Relaxed point defects in Mo2NiW5S14 (P1)

Each is one defect in a periodic cell, named by the atoms that it adds and removes. Nearby atoms may have rearranged, and its site needn't be the most stable one. Unless it was free, the lattice is the bulk crystal's, which may come from another functional.

One interstitial H atom (HMo8Ni4S56W20, charge -1), loosely relaxed in r2SCAN+rVV10:
89
Lattice="-0.0006 -9.7188 -6.2849 8.4182 -4.8611 6.2872 -4.2059 -2.4313 12.5702" pbc="T T T"
Ni 0.012 -9.707 -3.684
S 3.012 -10.751 -1.567
S 0.007 -9.713 -1.557
S -0.604 -6.591 -1.567
S 2.423 -7.625 -1.542
W 5.409 -13.522 0.002
W 2.408 -12.484 -0.011
W 4.809 -10.418 -0.005
W 1.821 -9.367 -0.003
W -1.2 -8.316 -0.006
Mo 4.216 -7.284 0.025
W 1.196 -6.239 -0.005
W 0.595 -3.129 -0.006
S 0.004 -9.709 1.538
S 6.012 -11.8 1.558
S 3.014 -10.751 1.558
S 5.459 -8.729 1.61
S 2.342 -7.639 1.609
S -0.615 -6.582 1.551
S 1.792 -4.516 1.557
S 1.25 -1.437 1.598
Ni 4.218 -7.273 2.605
S 5.41 -13.547 4.739
S 2.419 -12.502 4.735
S -0.615 -11.455 4.706
S 4.825 -10.459 4.7
S 1.771 -9.399 4.671
S -1.199 -8.323 4.713
S 7.208 -8.324 4.729
S 4.214 -7.289 4.745
S 1.213 -6.242 4.748
S -1.782 -5.197 4.746
S 3.604 -4.17 4.73
S 0.602 -3.14 4.741
S 6.623 -5.208 4.756
Mo 3.581 -9.072 6.175
W 1.817 -14.233 6.286
W -1.2 -13.172 6.276
Mo 4.218 -12.155 6.289
Mo -4.195 -12.14 6.296
W 1.191 -11.104 6.257
W -1.799 -10.064 6.269
W 6.604 -10.069 6.271
W 0.614 -8.008 6.263
W -2.393 -6.943 6.276
W 6.005 -6.932 6.317
W 3.035 -5.892 6.314
Mo 0.016 -4.859 6.308
Mo -0.605 -1.741 6.283
S -0.602 -11.44 7.835
S 1.829 -9.379 7.812
S -1.184 -8.331 7.827
S 7.224 -8.339 7.843
S 3.604 -4.133 7.845
S -2.406 -2.091 7.848
S 5.459 -13.585 7.896
S 2.343 -12.494 7.877
S -3.573 -10.34 7.886
S 4.807 -10.321 7.858
S 1.248 -6.318 7.885
S -1.862 -5.218 7.888
S 6.548 -5.198 7.911
S 0.633 -3.058 7.895
S 4.27 -7.13 8.007
Ni 4.216 -12.119 8.879
H 4.675 -6.047 8.878
Ni 0.014 -4.861 8.889
S 4.807 -15.284 11.02
S 1.801 -14.238 11.004
S 4.214 -12.139 11.006
S 1.202 -11.097 11.031
S 3.606 -9.019 11.013
S 0.604 -7.997 11.03
S -2.414 -6.951 11.006
S 6.014 -6.955 11.02
S 3.01 -5.901 11.021
S 0.005 -4.857 11.014
S -3.013 -3.816 11.023
Mo 3.602 -13.885 12.563
W 3.014 -10.746 12.569
W 5.41 -8.673 12.574
W 2.41 -7.638 12.575
Mo -0.613 -6.601 12.565
W 4.812 -5.564 12.574
S 4.217 -12.144 14.113
S 3.607 -9.019 14.137
S 3.013 -5.897 14.136
S 0.001 -4.851 14.111
S 0.627 -7.912 14.181

One interstitial H atom (HMo16Ni8S112W40, charge +1), relaxed in r2SCAN+rVV10:
177
Lattice="8.4147 -4.8586 -12.569 -8.4188 -4.8577 -12.5721 -0.0029 9.7213 -12.5713" pbc="T T T"
Ni 0.132 0.034 -35.063
H 1.483 0.309 -34.666
S -0.016 0.001 -32.934
Mo -0.631 -1.752 -31.423
W 1.809 0.349 -31.405
W -1.217 1.412 -31.42
Mo -4.213 2.433 -31.414
Mo 4.208 2.431 -31.401
S -0.015 0.005 -29.874
S 0.618 -3.062 -29.816
S -2.974 0.985 -29.823
S 2.335 2.084 -29.81
Ni -0.003 -4.865 -28.835
Ni -4.214 2.437 -28.836
Ni 4.217 2.436 -28.821
S 0 -4.841 -26.715
S 2.421 -2.764 -26.695
S -0.606 -1.722 -26.718
S -3.607 -0.705 -26.698
S 1.803 0.345 -26.713
S -1.193 1.398 -26.715
S -4.195 2.434 -26.714
S 4.219 2.438 -26.696
S 1.208 3.482 -26.687
Mo -0.632 -6.593 -25.18
W 1.815 -4.51 -25.162
W -1.204 -3.448 -25.159
W 1.196 -1.376 -25.156
W -1.801 -0.34 -25.158
Mo -4.826 0.69 -25.166
Mo 3.599 0.687 -25.15
W 0.604 1.729 -25.153
W -2.387 2.784 -25.158
W -5.405 3.833 -25.172
Mo -4.206 -2.423 -25.133
W 6.045 2.771 -25.144
W 3.019 3.838 -25.144
Mo 0.013 4.865 -25.127
S 0.62 -7.875 -23.6
S -0.002 -4.85 -23.624
S -2.961 -3.866 -23.55
S -0.609 -1.721 -23.594
S 1.798 0.341 -23.59
S -1.196 1.396 -23.595
S -4.201 2.438 -23.622
S 4.224 2.436 -23.608
S -7.158 3.376 -23.603
S 6.606 4.52 -23.566
S 2.338 -2.784 -23.549
S -3.584 -0.622 -23.548
S 4.837 -0.633 -23.54
S 1.255 3.417 -23.542
S -1.866 4.511 -23.549
Ni -4.205 -2.422 -22.55
Ni 4.213 -2.433 -22.547
Ni 0.008 4.864 -22.546
S 2.414 -7.635 -20.38
S -0.611 -6.59 -20.416
S -3.612 -5.568 -20.407
S 1.791 -4.525 -20.424
S -1.205 -3.467 -20.427
S -4.21 -2.423 -20.421
S 4.206 -2.429 -20.418
S 1.191 -1.384 -20.407
S -1.794 -0.337 -20.407
S 6.623 -0.341 -20.405
S -4.824 0.703 -20.425
S 3.594 0.697 -20.429
S -7.824 1.721 -20.399
S 0.592 1.721 -20.408
S -2.42 2.772 -20.425
S 5.997 2.768 -20.422
S -5.418 3.826 -20.403
S 3.002 3.822 -20.427
S -0.003 4.864 -20.417
S -3.02 5.906 -20.398
S 5.399 5.907 -20.398
W 1.19 -6.239 -18.853
W -1.807 -5.204 -18.865
Mo -4.831 -4.174 -18.872
Mo 3.587 -4.178 -18.865
W 0.592 -3.136 -18.867
W -2.398 -2.081 -18.868
W 6.019 -2.085 -18.868
W -5.415 -1.027 -18.868
W 3.001 -1.029 -18.868
W 5.394 1.047 -18.867
W -3.02 1.05 -18.867
W -6.019 2.081 -18.858
W 2.399 2.082 -18.87
Mo -0.623 3.115 -18.868
W -3.615 4.155 -18.857
W 4.796 4.154 -18.863
W 1.81 5.207 -18.867
W -1.206 6.264 -18.865
Mo -8.417 -0.002 -18.843
Mo 0 0 -18.844
S -0.616 -6.579 -17.292
S -3.589 -5.485 -17.259
S 4.833 -5.486 -17.251
S 1.791 -4.516 -17.299
S -1.204 -3.466 -17.306
S -4.211 -2.426 -17.328
S 4.206 -2.427 -17.326
S -7.172 -1.45 -17.264
S 1.246 -1.447 -17.261
S -1.873 -0.354 -17.26
S 6.539 -0.358 -17.261
S -4.819 0.698 -17.301
S 3.591 0.7 -17.306
S 0.621 1.8 -17.257
S -2.415 2.767 -17.301
S 5.988 2.763 -17.296
S -5.406 3.815 -17.288
S 3 3.818 -17.306
S -0.003 4.863 -17.325
S -2.959 5.845 -17.253
S 2.33 6.937 -17.263
Ni 0.003 -0.001 -16.262
S -4.805 -4.158 -14.162
S -2.402 -2.09 -14.151
S 5.994 -2.088 -14.162
S -5.401 -1.028 -14.158
S -0.609 3.125 -14.152
S 1.802 5.189 -14.163
S -1.213 6.247 -14.163
S -1.774 -5.196 -14.125
S 6.629 -5.2 -14.12
S 3.613 -4.159 -14.134
S -7.813 -3.127 -14.149
S 0.609 -3.138 -14.121
S 3.006 -1.037 -14.145
S 0.006 0.004 -14.137
S -3.008 1.05 -14.127
S 5.404 1.053 -14.126
S 2.423 2.087 -14.127
S -3.612 4.149 -14.126
S 1.205 8.33 -14.146
Mo -8.397 -4.855 -12.587
W -3.006 -3.809 -12.592
W 5.421 -3.793 -12.575
W -6.003 -2.77 -12.606
W 2.415 -2.774 -12.58
Mo -0.61 -1.745 -12.585
W -3.606 -0.706 -12.593
W 4.804 -0.7 -12.588
W 1.818 0.349 -12.584
W -1.2 1.402 -12.586
Mo -4.202 2.429 -12.561
W 1.195 3.476 -12.594
W -1.803 4.509 -12.591
W 0.589 6.569 -12.615
S -4.82 -4.156 -11.04
S 3.615 -4.151 -11.017
S 0.633 -3.057 -10.969
S -2.41 -2.09 -11.026
S 6.007 -2.072 -11.021
S -5.4 -1.037 -11.034
S 3.013 -1.034 -11.021
S 0.005 0.005 -11.041
S -2.956 0.982 -10.979
S 2.339 2.079 -10.979
S -0.605 3.13 -11.027
S 1.793 5.196 -11.037
S -1.186 6.236 -11.026
S -0.612 -1.734 -7.859
S 1.794 0.337 -7.863
S -1.205 1.388 -7.86
S 2.418 -2.771 -7.836
S -3.614 -0.714 -7.833
S 1.193 3.476 -7.836
W 1.191 -1.382 -6.301
W -1.804 -0.35 -6.299
W 0.593 1.72 -6.301
S -0.61 -1.728 -4.735
S 1.791 0.337 -4.738
S -1.201 1.388 -4.739

One interstitial H atom (HMo16Ni8S112W40, atomic moments summing to 0.8 μB), loosely relaxed in r2SCAN+rVV10:
177
Lattice="8.4147 -4.8586 -12.569 -8.4188 -4.8577 -12.5721 -0.0029 9.7213 -12.5713" pbc="T T T"
Ni 0.203 0.047 -35.068
S -0.016 0 -32.935
Mo -0.005 -4.861 -31.41
Mo -0.632 -1.745 -31.407
W 1.799 0.346 -31.399
W -1.214 1.405 -31.406
Mo -4.213 2.433 -31.409
Mo 4.205 2.43 -31.397
S -0.015 0.004 -29.854
S 0.619 -3.062 -29.813
S -2.976 0.982 -29.816
S 2.333 2.083 -29.806
Ni -0.003 -4.866 -28.836
Ni -4.216 2.436 -28.833
Ni 4.215 2.436 -28.817
S 0.004 -4.835 -26.718
S 2.423 -2.76 -26.693
S -0.605 -1.721 -26.717
S -3.605 -0.707 -26.698
S 1.803 0.348 -26.709
S -1.195 1.398 -26.713
S -4.196 2.435 -26.713
S 4.219 2.443 -26.691
S 1.205 3.482 -26.684
Mo -0.621 -6.583 -25.191
W 1.817 -4.507 -25.161
W -1.201 -3.448 -25.159
W 1.197 -1.374 -25.154
W -1.799 -0.341 -25.157
Mo -4.825 0.687 -25.168
W -2.388 2.783 -25.157
W -5.407 3.834 -25.17
Mo -4.203 -2.425 -25.134
Mo 3.598 0.691 -25.145
W 0.601 1.73 -25.15
W 6.037 2.785 -25.14
W 3.013 3.838 -25.14
Mo 0.009 4.864 -25.124
S 0.617 -7.871 -23.599
S 0.001 -4.85 -23.622
S -2.959 -3.87 -23.552
S -0.608 -1.722 -23.593
S 1.797 0.343 -23.586
S -1.199 1.396 -23.593
S -4.205 2.436 -23.621
S 4.222 2.441 -23.599
S -7.16 3.376 -23.604
S 2.339 -2.782 -23.548
S -3.584 -0.624 -23.549
S 4.841 -0.628 -23.539
S 1.251 3.417 -23.537
S -1.874 4.513 -23.549
S 6.613 4.521 -23.546
Ni -4.203 -2.424 -22.551
Ni 4.215 -2.429 -22.546
Ni 0.001 4.863 -22.544
H -6.777 5.205 -22.133
S 2.407 -7.642 -20.379
S -0.613 -6.599 -20.411
S -3.612 -5.571 -20.405
S 1.789 -4.529 -20.421
S -1.206 -3.47 -20.426
S -4.21 -2.423 -20.421
S 4.205 -2.429 -20.418
S 1.19 -1.385 -20.405
S -1.795 -0.338 -20.405
S 6.622 -0.338 -20.403
S -4.826 0.706 -20.422
S 3.596 0.698 -20.427
S -7.827 1.729 -20.393
S 0.592 1.721 -20.406
S -2.424 2.772 -20.423
S 6.002 2.77 -20.414
S -5.427 3.829 -20.402
S 3.004 3.821 -20.423
S -0.004 4.864 -20.416
S -3.025 5.905 -20.396
S 5.404 5.903 -20.39
W -1.809 -5.205 -18.862
Mo -4.831 -4.174 -18.872
Mo 3.586 -4.178 -18.864
W 0.591 -3.137 -18.866
W -2.398 -2.082 -18.867
W 6.018 -2.085 -18.867
W -5.415 -1.026 -18.868
W 3.001 -1.029 -18.867
W -3.021 1.049 -18.865
W 5.395 1.045 -18.861
W -6.02 2.082 -18.854
W 2.399 2.081 -18.867
Mo -0.624 3.114 -18.867
W -3.619 4.154 -18.853
W 4.797 4.151 -18.856
W 1.809 5.206 -18.865
W -1.207 6.263 -18.864
W 1.187 -6.241 -18.847
Mo -0.001 -0.001 -18.841
S -0.617 -6.579 -17.286
S -3.59 -5.486 -17.255
S 1.79 -4.516 -17.296
S -1.204 -3.467 -17.304
S -4.211 -2.427 -17.327
S 4.206 -2.427 -17.325
S -7.171 -1.451 -17.262
S 1.246 -1.448 -17.259
S -1.874 -0.355 -17.259
S 6.538 -0.36 -17.257
S -4.82 0.697 -17.299
S 3.59 0.698 -17.302
S 0.62 1.799 -17.255
S -2.417 2.766 -17.299
S 5.984 2.76 -17.287
S -5.408 3.814 -17.283
S 2.997 3.817 -17.302
S -0.004 4.863 -17.323
S -2.961 5.844 -17.251
S 2.329 6.936 -17.26
S 4.832 -5.487 -17.249
Ni 0.002 -0.002 -16.26
S -4.808 -4.157 -14.164
S -7.811 -3.127 -14.154
S -2.402 -2.088 -14.152
S 5.992 -2.095 -14.156
S -5.401 -1.025 -14.159
S -0.608 3.126 -14.151
S 1.807 5.184 -14.17
S -1.215 6.253 -14.158
S 1.207 8.334 -14.151
S -1.777 -5.197 -14.124
S 6.633 -5.197 -14.115
S 3.611 -4.161 -14.131
S 0.608 -3.139 -14.117
S 3.006 -1.041 -14.142
S 0.006 0.004 -14.135
S 5.405 1.05 -14.125
S -3.008 1.052 -14.125
S 2.425 2.084 -14.127
S -3.612 4.155 -14.123
Mo -8.392 -4.852 -12.583
W -3.01 -3.808 -12.599
W 5.415 -3.812 -12.571
W -6.007 -2.767 -12.604
W 2.415 -2.776 -12.576
Mo -0.611 -1.744 -12.584
W -3.606 -0.703 -12.593
W 4.806 -0.704 -12.59
W 1.819 0.347 -12.583
W -1.199 1.404 -12.585
Mo -4.2 2.434 -12.559
W 1.198 3.476 -12.596
W -1.801 4.513 -12.592
W 0.601 6.567 -12.625
S -4.826 -4.155 -11.037
S 3.612 -4.155 -11.007
S 0.63 -3.058 -10.967
S -2.415 -2.092 -11.026
S 6.016 -2.079 -11.031
S -5.402 -1.034 -11.033
S 3.015 -1.036 -11.019
S 0.004 0.006 -11.04
S -2.956 0.984 -10.979
S 2.34 2.079 -10.98
S -0.603 3.133 -11.028
S 1.794 5.197 -11.038
S -1.18 6.245 -11.035
S -0.613 -1.735 -7.858
S 1.794 0.337 -7.862
S -1.206 1.389 -7.86
S 2.419 -2.773 -7.834
S -3.618 -0.717 -7.832
S 1.192 3.479 -7.836
W 1.191 -1.383 -6.3
W -1.806 -0.35 -6.299
W 0.593 1.721 -6.302
S -0.611 -1.728 -4.735
S 1.79 0.337 -4.738
S -1.202 1.388 -4.739
